Relaxed structures from a DFT study of the fcc Rh(111) / 3.6 N atoms per nm² / fcc Rh(111) junction

They can include metastable forms and reference structures, such as a clean host or a free molecule. Learned potentials proposed many of the starting structures, and made any amorphous part.

The stack (2 N and 90 Rh atoms), relaxed in r2SCAN under constraints:
92
Lattice="8.0626 0 0 -4.0313 6.9825 0 0 0 33" pbc="T T F"
Rh 0 1.552 6.5
Rh 2.688 1.552 6.5
Rh 5.375 1.552 6.5
Rh -1.344 3.879 6.5
Rh 1.344 3.879 6.5
Rh 4.031 3.879 6.5
Rh -2.688 6.207 6.5
Rh 0 6.207 6.5
Rh 2.688 6.207 6.5
Rh 1.344 0.776 8.694
Rh 4.031 0.776 8.694
Rh 6.719 0.776 8.694
Rh 0 3.103 8.694
Rh 2.688 3.103 8.694
Rh 5.375 3.103 8.694
Rh -1.344 5.431 8.694
Rh 1.344 5.431 8.694
Rh 4.031 5.431 8.694
Rh 5.374 0 10.87
Rh 1.348 2.323 10.855
Rh 4.033 2.324 10.871
Rh 6.714 2.328 10.862
Rh -0.003 4.658 10.862
Rh 2.688 4.657 10.866
Rh 5.374 4.654 10.865
Rh -1.34 6.981 10.871
Rh 4.029 6.977 10.866
Rh 0.002 1.553 13.026
Rh 1.343 3.875 13.025
Rh 2.689 1.55 13.071
Rh 5.371 1.56 13.082
Rh -1.357 3.886 13.062
Rh 4.032 3.883 13.073
Rh -2.691 6.204 13.072
Rh -0.01 6.206 13.082
Rh 2.695 6.202 13.072
Rh 6.669 0.742 15.248
Rh -0.045 3.128 15.204
Rh 1.347 5.489 15.249
Rh 1.415 0.724 15.261
Rh 4.045 0.768 15.332
Rh 2.768 3.067 15.261
Rh 5.359 3.125 15.308
Rh -1.371 5.433 15.308
Rh 4.067 5.41 15.298
N -0.001 1.465 16.453
N 1.416 3.92 16.453
Rh 4.119 2.268 17.62
Rh -2.635 4.621 17.616
Rh -1.251 6.931 17.621
Rh 1.377 6.959 17.616
Rh 1.474 2.248 17.704
Rh 6.71 2.321 17.652
Rh 2.808 4.641 17.68
Rh -0.003 4.659 17.651
Rh -3.962 6.88 17.68
Rh 4.084 0.743 19.845
Rh 1.401 0.731 19.897
Rh 6.768 0.737 19.873
Rh 0.051 3.071 19.899
Rh 2.754 3.071 19.897
Rh 5.425 3.077 19.864
Rh -1.299 5.396 19.864
Rh 1.4 5.404 19.872
Rh 4.097 5.39 19.901
Rh 0.055 1.515 22.069
Rh 2.745 1.515 22.066
Rh 5.429 1.518 22.06
Rh -1.292 3.846 22.064
Rh 1.4 3.846 22.069
Rh 4.086 3.843 22.098
Rh -2.631 6.173 22.098
Rh 0.053 6.173 22.06
Rh 2.744 6.171 22.064
Rh -1.288 2.292 24.243
Rh 1.4 2.292 24.243
Rh 4.087 2.292 24.243
Rh -2.632 4.62 24.243
Rh 0.056 4.62 24.243
Rh 2.743 4.62 24.243
Rh -3.976 6.947 24.243
Rh -1.288 6.947 24.243
Rh 1.4 6.947 24.243
Rh 1.4 0.741 26.438
Rh 4.087 0.741 26.438
Rh 6.775 0.741 26.438
Rh 0.056 3.068 26.438
Rh 2.743 3.068 26.438
Rh 5.431 3.068 26.438
Rh -1.288 5.396 26.438
Rh 1.4 5.396 26.438
Rh 4.087 5.396 26.438

The stack (2 N and 90 Rh atoms), relaxed in r2SCAN under constraints:
92
Lattice="8.0626 0 0 -4.0313 6.9825 0 0 0 33" pbc="T T F"
Rh 0 1.552 6.5
Rh 2.688 1.552 6.5
Rh 5.375 1.552 6.5
Rh -1.344 3.879 6.5
Rh 1.344 3.879 6.5
Rh 4.031 3.879 6.5
Rh -2.688 6.207 6.5
Rh 0 6.207 6.5
Rh 2.688 6.207 6.5
Rh 1.344 0.776 8.694
Rh 4.031 0.776 8.694
Rh 6.719 0.776 8.694
Rh 0 3.103 8.694
Rh 2.688 3.103 8.694
Rh 5.375 3.103 8.694
Rh -1.344 5.431 8.694
Rh 1.344 5.431 8.694
Rh 4.031 5.431 8.694
Rh 0.003 4.653 10.837
Rh 2.687 0.002 10.868
Rh 5.384 0.003 10.862
Rh 8.054 0.005 10.864
Rh 1.344 2.33 10.88
Rh 4.029 2.329 10.875
Rh 6.72 2.317 10.862
Rh 2.685 4.654 10.88
Rh 5.372 4.654 10.868
Rh -1.334 3.854 13.019
Rh -2.717 6.224 13.039
Rh 0.026 6.211 13.019
Rh 2.683 1.544 13.073
Rh 5.384 1.547 13.063
Rh -0.003 1.556 13.096
Rh 1.334 3.885 13.08
Rh 4.037 3.888 13.073
Rh 2.682 6.207 13.096
Rh -1.344 5.431 15.058
Rh 4.045 0.715 15.275
Rh 1.319 0.771 15.326
Rh 0.012 3.088 15.333
Rh 2.635 3.134 15.29
Rh 5.435 3.123 15.275
Rh 1.363 5.429 15.335
Rh 4.023 5.456 15.328
Rh 6.752 0.757 15.358
N 4.04 2.325 16.49
N -1.343 5.433 16.918
Rh 0.008 1.56 17.631
Rh 1.341 3.883 17.634
Rh 2.685 6.199 17.633
Rh 2.634 1.538 17.691
Rh 5.441 1.515 17.709
Rh -1.314 3.751 17.727
Rh 4.018 3.935 17.692
Rh 0.129 6.248 17.726
Rh -2.815 6.281 17.701
Rh 2.69 0.004 19.908
Rh 5.391 0.007 19.924
Rh 8.049 0.01 19.907
Rh 1.341 2.332 19.867
Rh 4.034 2.327 19.918
Rh 6.721 2.312 19.923
Rh 0.006 4.653 19.918
Rh 2.683 4.657 19.869
Rh 5.374 4.653 19.91
Rh 1.341 0.777 22.1
Rh 4.034 0.773 22.107
Rh 6.724 0.774 22.137
Rh 0.003 3.098 22.099
Rh 2.685 3.106 22.1
Rh 5.379 3.103 22.107
Rh -1.345 5.432 22.096
Rh 1.351 5.432 22.098
Rh 4.029 5.434 22.099
Rh 0.001 1.552 24.275
Rh 2.689 1.552 24.275
Rh 5.377 1.552 24.275
Rh -1.342 3.88 24.275
Rh 1.345 3.88 24.275
Rh 4.033 3.88 24.275
Rh -2.686 6.207 24.275
Rh 0.001 6.207 24.275
Rh 2.689 6.207 24.275
Rh 0.001 0.001 26.469
Rh 2.689 0.001 26.469
Rh 5.377 0.001 26.469
Rh -1.342 2.328 26.469
Rh 1.345 2.328 26.469
Rh 4.033 2.328 26.469
Rh -2.686 4.656 26.469
Rh 0.001 4.656 26.469
Rh 2.689 4.656 26.469

The stack (2 N and 90 Rh atoms), relaxed in r2SCAN under constraints:
92
Lattice="8.0626 0 0 -4.0313 6.9825 0 0 0 33" pbc="T T F"
Rh 0 1.552 6.5
Rh 2.688 1.552 6.5
Rh 5.375 1.552 6.5
Rh -1.344 3.879 6.5
Rh 1.344 3.879 6.5
Rh 4.031 3.879 6.5
Rh -2.688 6.207 6.5
Rh 0 6.207 6.5
Rh 2.688 6.207 6.5
Rh 1.344 0.776 8.694
Rh 4.031 0.776 8.694
Rh 6.719 0.776 8.694
Rh 0 3.103 8.694
Rh 2.688 3.103 8.694
Rh 5.375 3.103 8.694
Rh -1.344 5.431 8.694
Rh 1.344 5.431 8.694
Rh 4.031 5.431 8.694
Rh -1.344 6.981 10.839
Rh -1.344 2.33 10.87
Rh 1.352 2.329 10.86
Rh 4.023 2.329 10.86
Rh 2.688 4.647 10.865
Rh -2.681 4.656 10.877
Rh -0.006 4.656 10.877
Rh -4.025 6.981 10.863
Rh 1.337 6.981 10.863
Rh 2.688 6.19 13.028
Rh 2.688 1.538 13.066
Rh 0.029 1.569 13.055
Rh 5.346 1.569 13.055
Rh -1.344 3.875 13.131
Rh 1.34 3.877 13.07
Rh 4.035 3.877 13.07
Rh -2.674 6.217 13.068
Rh -0.014 6.217 13.069
Rh 6.719 0.788 15.077
Rh 1.351 0.772 15.328
Rh 4.024 0.772 15.328
Rh 2.688 2.965 15.278
Rh 1.211 5.484 15.263
Rh 4.164 5.484 15.263
Rh -0.01 3.087 15.352
Rh 5.385 3.087 15.352
Rh -1.344 5.419 15.354
N 2.688 4.671 16.071
N 6.719 0.712 16.928
Rh 1.36 2.301 17.641
Rh 4.015 2.301 17.641
Rh -0.008 4.615 17.633
Rh 5.383 4.615 17.633
Rh -1.344 6.965 17.604
Rh -1.344 2.406 17.752
Rh -3.911 6.892 17.774
Rh 1.223 6.892 17.774
Rh 2.687 4.601 17.932
Rh 1.355 0.757 19.94
Rh 4.02 0.757 19.94
Rh 0.018 3.076 19.923
Rh 5.357 3.076 19.923
Rh -1.344 5.404 19.893
Rh 6.719 0.742 19.978
Rh 2.687 3.037 19.974
Rh 1.324 5.402 19.989
Rh 4.051 5.402 19.989
Rh 0.001 1.525 22.139
Rh 5.373 1.525 22.139
Rh -1.344 3.85 22.125
Rh 1.338 3.845 22.146
Rh 4.037 3.845 22.146
Rh -2.676 6.179 22.144
Rh -0.012 6.179 22.144
Rh 2.687 1.51 22.157
Rh 2.687 6.173 22.15
Rh 1.344 2.296 24.315
Rh 4.031 2.296 24.315
Rh 6.719 2.296 24.315
Rh 0 4.623 24.315
Rh 2.687 4.623 24.315
Rh 5.375 4.623 24.315
Rh -1.344 6.951 24.315
Rh 1.344 6.951 24.315
Rh 4.031 6.951 24.315
Rh 1.344 0.744 26.509
Rh 4.031 0.744 26.509
Rh 6.719 0.744 26.509
Rh 0 3.072 26.509
Rh 2.687 3.072 26.509
Rh 5.375 3.072 26.509
Rh -1.344 5.399 26.509
Rh 1.344 5.399 26.509
Rh 4.031 5.399 26.509

The stack (2 N and 89 Rh atoms), relaxed in r2SCAN under constraints:
91
Lattice="8.0626 0 0 -4.0313 6.9825 0 0 0 33" pbc="T T F"
Rh 0 1.552 6.5
Rh 2.688 1.552 6.5
Rh 5.375 1.552 6.5
Rh -1.344 3.879 6.5
Rh 1.344 3.879 6.5
Rh 4.031 3.879 6.5
Rh -2.688 6.207 6.5
Rh 0 6.207 6.5
Rh 2.688 6.207 6.5
Rh 1.344 0.776 8.694
Rh 4.031 0.776 8.694
Rh 6.719 0.776 8.694
Rh 0 3.103 8.694
Rh 2.688 3.103 8.694
Rh 5.375 3.103 8.694
Rh -1.344 5.431 8.694
Rh 1.344 5.431 8.694
Rh 4.031 5.431 8.694
Rh 2.692 0.003 10.865
Rh 5.375 0.002 10.866
Rh 8.059 0.003 10.865
Rh 1.344 2.322 10.864
Rh 4.033 2.326 10.863
Rh 6.717 2.326 10.863
Rh -2.688 4.657 10.877
Rh -0.001 4.657 10.86
Rh 2.689 4.657 10.86
Rh 1.344 3.875 13.031
Rh -0.003 1.554 13.07
Rh 2.691 1.554 13.07
Rh 5.375 1.552 13.081
Rh -1.342 3.884 13.07
Rh 4.029 3.884 13.07
Rh -2.688 6.201 13.053
Rh -0.002 6.202 13.073
Rh 2.69 6.202 13.073
Rh 1.344 0.753 15.229
Rh 4.026 0.779 15.294
Rh 6.725 0.779 15.294
Rh -0.043 3.048 15.269
Rh 2.731 3.048 15.269
Rh 5.375 3.11 15.281
Rh -1.377 5.444 15.272
Rh 4.065 5.444 15.272
Rh 1.344 5.472 15.259
N 1.344 3.88 16.415
Rh 2.725 0.02 17.445
Rh 8.025 0.02 17.445
Rh 5.375 0.051 17.543
Rh 4.065 2.341 17.511
Rh 6.685 2.341 17.511
Rh 5.375 4.629 17.482
Rh -0.036 4.659 17.577
Rh 2.724 4.659 17.577
N 1.344 0.796 18.608
Rh 5.375 1.567 19.742
Rh -1.337 3.9 19.727
Rh 4.024 3.9 19.727
Rh 0.035 6.216 19.749
Rh 2.653 6.216 19.749
Rh -0.042 1.631 19.753
Rh 2.73 1.631 19.753
Rh 1.344 3.928 19.795
Rh -2.687 6.186 19.761
Rh 1.344 0.801 21.995
Rh 4.031 0.795 21.963
Rh 6.72 0.795 21.963
Rh -0.003 3.124 21.962
Rh 2.69 3.124 21.962
Rh 5.375 3.126 21.952
Rh -1.341 5.459 21.96
Rh 1.344 5.461 21.981
Rh 4.029 5.459 21.96
Rh 0 0.022 24.131
Rh 2.688 0.022 24.131
Rh 5.375 0.022 24.131
Rh -1.344 2.349 24.131
Rh 1.344 2.349 24.131
Rh 4.031 2.349 24.131
Rh -2.687 4.677 24.131
Rh 0 4.677 24.131
Rh 2.688 4.677 24.131
Rh 0 1.574 26.326
Rh 2.688 1.574 26.326
Rh 5.375 1.574 26.326
Rh -1.344 3.901 26.326
Rh 1.344 3.901 26.326
Rh 4.031 3.901 26.326
Rh -2.687 6.229 26.326
Rh 0 6.229 26.326
Rh 2.688 6.229 26.326

One of the parted halves (2 N and 45 Rh atoms), relaxed in r2SCAN with the first 18 atoms held:
47
Lattice="8.0626 0 0 -4.0313 6.9825 0 0 0 33" pbc="T T F"
Rh 1.344 2.324 24.22
Rh 4.031 2.324 24.22
Rh 6.719 2.324 24.22
Rh 0 4.651 24.22
Rh 2.688 4.651 24.22
Rh 5.375 4.651 24.22
Rh -1.344 6.979 24.22
Rh 1.344 6.979 24.22
Rh 4.031 6.979 24.22
Rh 0 1.548 26.415
Rh 2.688 1.548 26.415
Rh 5.375 1.548 26.415
Rh -1.344 3.875 26.415
Rh 1.344 3.875 26.415
Rh 4.031 3.875 26.415
Rh -2.687 6.203 26.415
Rh 0 6.203 26.415
Rh 2.688 6.203 26.415
N 0.001 1.545 16.588
N 0.001 6.2 16.602
Rh 2.671 0.003 17.63
Rh 5.393 0.003 17.63
Rh 1.383 2.342 17.608
Rh 6.681 2.343 17.608
Rh 0.001 4.629 17.629
Rh 4.032 6.932 17.607
Rh 4.032 2.371 17.691
Rh 2.731 4.624 17.692
Rh 5.333 4.624 17.691
Rh 2.687 1.538 19.838
Rh 5.378 1.538 19.838
Rh -1.334 3.878 19.839
Rh 1.336 3.878 19.839
Rh -2.68 6.21 19.838
Rh 2.682 6.21 19.838
Rh 0.001 1.548 19.9
Rh 4.032 3.875 19.867
Rh 0.001 6.202 19.904
Rh 1.348 0.771 22.039
Rh 4.032 0.776 22.049
Rh 6.716 0.771 22.039
Rh 0 3.107 22.04
Rh 2.693 3.103 22.042
Rh 5.371 3.103 22.042
Rh -1.347 5.426 22.049
Rh 1.348 5.426 22.049
Rh 4.032 5.421 22.044

One of the parted halves (2 N and 45 Rh atoms), relaxed in r2SCAN with the first 18 atoms held:
47
Lattice="8.0626 0 0 -4.0313 6.9825 0 0 0 33" pbc="T T F"
Rh 0 1.552 6.5
Rh 2.688 1.552 6.5
Rh 5.375 1.552 6.5
Rh -1.344 3.879 6.5
Rh 1.344 3.879 6.5
Rh 4.031 3.879 6.5
Rh -2.688 6.207 6.5
Rh 0 6.207 6.5
Rh 2.688 6.207 6.5
Rh 1.344 0.776 8.694
Rh 4.031 0.776 8.694
Rh 6.719 0.776 8.694
Rh 0 3.103 8.694
Rh 2.688 3.103 8.694
Rh 5.375 3.103 8.694
Rh -1.344 5.431 8.694
Rh 1.344 5.431 8.694
Rh 4.031 5.431 8.694
Rh -0.003 0.004 10.875
Rh 2.692 0.004 10.875
Rh -1.34 2.33 10.865
Rh 1.345 2.335 10.87
Rh 4.029 2.33 10.866
Rh -2.686 4.651 10.874
Rh 0.006 4.653 10.872
Rh 2.684 4.653 10.872
Rh 1.344 6.98 10.866
Rh 5.377 1.555 13.01
Rh 1.347 3.884 13.047
Rh -2.685 6.211 13.014
Rh -0.004 1.549 13.076
Rh 2.696 1.549 13.076
Rh -1.35 3.88 13.074
Rh 4.043 3.881 13.074
Rh 0 6.22 13.076
Rh 2.692 6.22 13.076
Rh 0.047 3.134 15.222
Rh 2.648 3.135 15.222
Rh 1.347 5.387 15.223
Rh 1.347 0.826 15.305
Rh 4.017 0.772 15.284
Rh 6.739 0.773 15.285
Rh 5.378 3.129 15.285
Rh -1.303 5.416 15.306
Rh 3.997 5.416 15.305
N 5.378 1.559 16.313
N -2.683 6.213 16.326

One of the parted halves (1 N and 45 Rh atoms), relaxed in r2SCAN with the first 18 atoms held:
46
Lattice="8.0626 0 0 -4.0313 6.9825 0 0 0 33" pbc="T T F"
Rh 0 1.552 6.5
Rh 2.688 1.552 6.5
Rh 5.375 1.552 6.5
Rh -1.344 3.879 6.5
Rh 1.344 3.879 6.5
Rh 4.031 3.879 6.5
Rh -2.688 6.207 6.5
Rh 0 6.207 6.5
Rh 2.688 6.207 6.5
Rh 1.344 0.776 8.694
Rh 4.031 0.776 8.694
Rh 6.719 0.776 8.694
Rh 0 3.103 8.694
Rh 2.688 3.103 8.694
Rh 5.375 3.103 8.694
Rh -1.344 5.431 8.694
Rh 1.344 5.431 8.694
Rh 4.031 5.431 8.694
Rh 2.686 0 10.879
Rh -1.338 2.331 10.874
Rh 1.344 2.331 10.872
Rh 4.027 2.331 10.874
Rh -2.686 4.658 10.878
Rh 0.002 4.654 10.871
Rh 2.687 4.654 10.871
Rh -4.029 6.982 10.879
Rh 1.344 6.975 10.875
Rh 5.376 1.553 13.02
Rh 1.346 3.882 13.05
Rh -0.007 1.552 13.071
Rh 2.698 1.552 13.072
Rh -1.347 3.873 13.071
Rh 4.039 3.874 13.071
Rh -2.686 6.208 13.069
Rh 0.005 6.217 13.071
Rh 2.686 6.217 13.071
Rh 1.346 0.78 15.238
Rh 0.043 3.129 15.204
Rh 2.65 3.128 15.205
Rh -1.341 5.434 15.238
Rh 1.346 5.388 15.204
Rh 4.033 5.435 15.238
Rh 3.986 0.75 15.294
Rh 6.769 0.752 15.295
Rh 5.377 3.162 15.296
N 5.377 1.556 16.282

One of the parted halves (1 N and 45 Rh atoms), relaxed in r2SCAN with the first 18 atoms held:
46
Lattice="8.0626 0 0 -4.0313 6.9825 0 0 0 33" pbc="T T F"
Rh 1.344 2.324 24.22
Rh 4.031 2.324 24.22
Rh 6.719 2.324 24.22
Rh 0 4.651 24.22
Rh 2.688 4.651 24.22
Rh 5.375 4.651 24.22
Rh -1.344 6.979 24.22
Rh 1.344 6.979 24.22
Rh 4.031 6.979 24.22
Rh 0 1.548 26.415
Rh 2.688 1.548 26.415
Rh 5.375 1.548 26.415
Rh -1.344 3.875 26.415
Rh 1.344 3.875 26.415
Rh 4.031 3.875 26.415
Rh -2.687 6.203 26.415
Rh 0 6.203 26.415
Rh 2.688 6.203 26.415
N -2.685 6.204 16.628
Rh 2.738 0.025 17.617
Rh 8.018 0.026 17.619
Rh 5.378 4.598 17.616
Rh -1.341 2.324 17.677
Rh 4.033 2.326 17.676
Rh 1.345 2.371 17.709
Rh 0.045 4.632 17.709
Rh 2.651 4.63 17.71
Rh 1.346 6.98 17.676
Rh 0.005 1.542 19.843
Rh 2.686 1.541 19.842
Rh 5.377 1.55 19.846
Rh -1.347 3.886 19.842
Rh 4.039 3.887 19.842
Rh -0.006 6.207 19.842
Rh 2.697 6.207 19.842
Rh 1.346 3.878 19.864
Rh -2.686 6.206 19.893
Rh 1.345 0.782 22.039
Rh 4.034 0.775 22.035
Rh 6.717 0.775 22.035
Rh 0.002 3.103 22.042
Rh 2.688 3.103 22.043
Rh 5.376 3.1 22.036
Rh -1.338 5.425 22.039
Rh 1.344 5.425 22.043
Rh 4.027 5.426 22.039

One of the parted halves (45 Rh atoms), relaxed in r2SCAN with the first 18 atoms held:
45
Lattice="8.0626 0 0 -4.0313 6.9825 0 0 0 33" pbc="T T F"
Rh 0 1.552 6.5
Rh 2.688 1.552 6.5
Rh 5.375 1.552 6.5
Rh -1.344 3.879 6.5
Rh 1.344 3.879 6.5
Rh 4.031 3.879 6.5
Rh -2.688 6.207 6.5
Rh 0 6.207 6.5
Rh 2.688 6.207 6.5
Rh 1.344 0.776 8.694
Rh 4.031 0.776 8.694
Rh 6.719 0.776 8.694
Rh 0 3.103 8.694
Rh 2.688 3.103 8.694
Rh 5.375 3.103 8.694
Rh -1.344 5.431 8.694
Rh 1.344 5.431 8.694
Rh 4.031 5.431 8.694
Rh 0 0.001 10.88
Rh 2.687 0 10.88
Rh 5.375 0.001 10.879
Rh -1.344 2.328 10.88
Rh 1.343 2.329 10.879
Rh 4.032 2.328 10.879
Rh -2.688 4.655 10.879
Rh 0 4.656 10.879
Rh 2.687 4.656 10.879
Rh 0 1.554 13.07
Rh 2.687 1.553 13.071
Rh 5.375 1.554 13.07
Rh -1.344 3.881 13.071
Rh 1.343 3.881 13.071
Rh 4.032 3.882 13.07
Rh -2.688 6.208 13.07
Rh 0 6.209 13.07
Rh 2.687 6.208 13.07
Rh 1.345 0.779 15.222
Rh 4.031 0.781 15.222
Rh 6.718 0.778 15.222
Rh -0.002 3.109 15.221
Rh 2.687 3.105 15.221
Rh 5.376 3.108 15.223
Rh -1.345 5.433 15.222
Rh 1.345 5.435 15.221
Rh 4.03 5.436 15.222

One of the parted halves (2 N and 45 Rh atoms), relaxed in r2SCAN with the first 18 atoms held:
47
Lattice="8.0626 0 0 -4.0313 6.9825 0 0 0 33" pbc="T T F"
Rh 1.344 2.324 24.22
Rh 4.031 2.324 24.22
Rh 6.719 2.324 24.22
Rh 0 4.651 24.22
Rh 2.688 4.651 24.22
Rh 5.375 4.651 24.22
Rh -1.344 6.979 24.22
Rh 1.344 6.979 24.22
Rh 4.031 6.979 24.22
Rh 0 1.548 26.415
Rh 2.688 1.548 26.415
Rh 5.375 1.548 26.415
Rh -1.344 3.875 26.415
Rh 1.344 3.875 26.415
Rh 4.031 3.875 26.415
Rh -2.687 6.203 26.415
Rh 0 6.203 26.415
Rh 2.688 6.203 26.415
N 0.001 1.545 16.588
N 0.001 6.2 16.6
Rh 2.672 0.003 17.629
Rh 5.393 0.003 17.629
Rh 1.383 2.343 17.608
Rh 6.681 2.343 17.608
Rh 0.001 4.629 17.629
Rh 4.032 6.932 17.608
Rh 4.032 2.371 17.691
Rh 2.731 4.624 17.691
Rh 5.333 4.624 17.691
Rh 2.686 1.538 19.838
Rh 5.378 1.538 19.837
Rh -1.334 3.878 19.839
Rh 1.336 3.878 19.839
Rh -2.68 6.21 19.838
Rh 2.682 6.21 19.838
Rh 0.001 1.548 19.9
Rh 4.032 3.875 19.867
Rh 0.001 6.202 19.904
Rh 1.348 0.771 22.039
Rh 4.032 0.776 22.049
Rh 6.715 0.771 22.039
Rh 0 3.107 22.04
Rh 2.693 3.103 22.042
Rh 5.371 3.103 22.042
Rh -1.347 5.426 22.048
Rh 1.348 5.426 22.048
Rh 4.032 5.421 22.044

One of the parted halves (2 N and 45 Rh atoms), relaxed in r2SCAN with the first 18 atoms held:
47
Lattice="8.0626 0 0 -4.0313 6.9825 0 0 0 33" pbc="T T F"
Rh 0 1.552 6.5
Rh 2.688 1.552 6.5
Rh 5.375 1.552 6.5
Rh -1.344 3.879 6.5
Rh 1.344 3.879 6.5
Rh 4.031 3.879 6.5
Rh -2.688 6.207 6.5
Rh 0 6.207 6.5
Rh 2.688 6.207 6.5
Rh 1.344 0.776 8.694
Rh 4.031 0.776 8.694
Rh 6.719 0.776 8.694
Rh 0 3.103 8.694
Rh 2.688 3.103 8.694
Rh 5.375 3.103 8.694
Rh -1.344 5.431 8.694
Rh 1.344 5.431 8.694
Rh 4.031 5.431 8.694
Rh 2.691 0.002 10.866
Rh 5.375 0.007 10.87
Rh 8.059 0.002 10.866
Rh 1.343 2.322 10.875
Rh 4.036 2.325 10.873
Rh 6.714 2.325 10.873
Rh -0.004 4.658 10.876
Rh 2.691 4.658 10.876
Rh 5.375 4.652 10.866
Rh 5.375 1.554 13.048
Rh 1.343 3.881 13.015
Rh -2.688 6.209 13.011
Rh 0.008 1.551 13.076
Rh 2.678 1.551 13.076
Rh -1.343 3.891 13.077
Rh 4.029 3.891 13.077
Rh -0.007 6.201 13.077
Rh 2.693 6.201 13.077
Rh 4.074 0.805 15.223
Rh 6.676 0.805 15.223
Rh 5.375 3.058 15.224
Rh 1.343 0.8 15.287
Rh -0.038 3.086 15.307
Rh 2.726 3.086 15.307
Rh -1.326 5.425 15.286
Rh 4.014 5.426 15.285
Rh 1.344 5.479 15.308
N 1.344 3.883 16.327
N -2.687 6.211 16.313

One of the parted halves (45 Rh atoms), relaxed in r2SCAN with the first 18 atoms held:
45
Lattice="8.0626 0 0 -4.0313 6.9825 0 0 0 33" pbc="T T F"
Rh 1.344 2.324 24.22
Rh 4.031 2.324 24.22
Rh 6.719 2.324 24.22
Rh 0 4.651 24.22
Rh 2.688 4.651 24.22
Rh 5.375 4.651 24.22
Rh -1.344 6.979 24.22
Rh 1.344 6.979 24.22
Rh 4.031 6.979 24.22
Rh 0 1.548 26.415
Rh 2.688 1.548 26.415
Rh 5.375 1.548 26.415
Rh -1.344 3.875 26.415
Rh 1.344 3.875 26.415
Rh 4.031 3.875 26.415
Rh -2.687 6.203 26.415
Rh 0 6.203 26.415
Rh 2.688 6.203 26.415
Rh 1.343 2.319 17.691
Rh 4.031 2.322 17.692
Rh 6.721 2.32 17.691
Rh -0.001 4.65 17.692
Rh 2.689 4.647 17.692
Rh 5.374 4.646 17.691
Rh -1.342 6.974 17.692
Rh 1.343 6.974 17.692
Rh 4.031 6.977 17.691
Rh 0 1.547 19.842
Rh 2.688 1.545 19.842
Rh 5.376 1.545 19.843
Rh -1.343 3.874 19.843
Rh 1.344 3.874 19.843
Rh 4.031 3.874 19.842
Rh -2.687 6.201 19.843
Rh 0 6.201 19.842
Rh 2.688 6.201 19.842
Rh 1.344 0.771 22.034
Rh 4.032 0.771 22.034
Rh 6.719 0.771 22.034
Rh 0 3.1 22.034
Rh 2.688 3.098 22.034
Rh 5.375 3.099 22.034
Rh -1.343 5.426 22.034
Rh 1.344 5.426 22.034
Rh 4.032 5.426 22.034

One of the parted halves (1 N and 45 Rh atoms, net moment 6.9 μB), relaxed in r2SCAN with the first 18 atoms held:
46
Lattice="8.0626 0 0 -4.0313 6.9825 0 0 0 33" pbc="T T F"
Rh 0 1.552 6.5
Rh 2.688 1.552 6.5
Rh 5.375 1.552 6.5
Rh -1.344 3.879 6.5
Rh 1.344 3.879 6.5
Rh 4.031 3.879 6.5
Rh -2.688 6.207 6.5
Rh 0 6.207 6.5
Rh 2.688 6.207 6.5
Rh 1.344 0.776 8.694
Rh 4.031 0.776 8.694
Rh 6.719 0.776 8.694
Rh 0 3.103 8.694
Rh 2.688 3.103 8.694
Rh 5.375 3.103 8.694
Rh -1.344 5.431 8.694
Rh 1.344 5.431 8.694
Rh 4.031 5.431 8.694
Rh -1.339 2.331 10.875
Rh 1.344 2.33 10.873
Rh 4.027 2.331 10.875
Rh -2.687 4.657 10.879
Rh 0.001 4.655 10.873
Rh 2.687 4.655 10.873
Rh -4.029 6.982 10.88
Rh -1.346 6.982 10.88
Rh 1.344 6.976 10.876
Rh 5.375 1.553 13.022
Rh -0.009 1.552 13.072
Rh 2.696 1.552 13.072
Rh -1.349 3.873 13.072
Rh 1.344 3.881 13.051
Rh 4.037 3.873 13.072
Rh -2.688 6.208 13.067
Rh 0.003 6.216 13.072
Rh 2.685 6.216 13.072
Rh 1.344 0.78 15.238
Rh 0.04 3.128 15.208
Rh 2.647 3.128 15.208
Rh -1.342 5.433 15.238
Rh 1.344 5.388 15.207
Rh 4.03 5.433 15.238
Rh 3.982 0.751 15.295
Rh 6.768 0.751 15.295
Rh 5.375 3.162 15.297
N 5.374 1.555 16.283

One of the parted halves (1 N and 45 Rh atoms, net moment 6.9 μB), relaxed in r2SCAN with the first 18 atoms held:
46
Lattice="8.0626 0 0 -4.0313 6.9825 0 0 0 33" pbc="T T F"
Rh 1.344 2.324 24.22
Rh 4.031 2.324 24.22
Rh 6.719 2.324 24.22
Rh 0 4.651 24.22
Rh 2.688 4.651 24.22
Rh 5.375 4.651 24.22
Rh -1.344 6.979 24.22
Rh 1.344 6.979 24.22
Rh 4.031 6.979 24.22
Rh 0 1.548 26.415
Rh 2.688 1.548 26.415
Rh 5.375 1.548 26.415
Rh -1.344 3.875 26.415
Rh 1.344 3.875 26.415
Rh 4.031 3.875 26.415
Rh -2.687 6.203 26.415
Rh 0 6.203 26.415
Rh 2.688 6.203 26.415
N -2.686 6.201 16.634
Rh 2.738 0.024 17.62
Rh 8.015 0.023 17.62
Rh 5.377 4.594 17.619
Rh -1.341 2.323 17.677
Rh 4.031 2.324 17.677
Rh 1.344 2.369 17.707
Rh 0.042 4.628 17.706
Rh 2.649 4.628 17.707
Rh 1.345 6.976 17.677
Rh 0.004 1.539 19.843
Rh 2.685 1.54 19.843
Rh 5.376 1.547 19.848
Rh -1.348 3.883 19.843
Rh 4.037 3.883 19.842
Rh -0.008 6.204 19.843
Rh 2.696 6.204 19.843
Rh 1.345 3.875 19.864
Rh -2.687 6.203 19.893
Rh 1.345 0.779 22.039
Rh 4.034 0.773 22.035
Rh 6.717 0.774 22.035
Rh 0.001 3.101 22.042
Rh 2.687 3.1 22.042
Rh 5.376 3.098 22.036
Rh -1.338 5.424 22.039
Rh 1.344 5.425 22.042
Rh 4.027 5.424 22.039
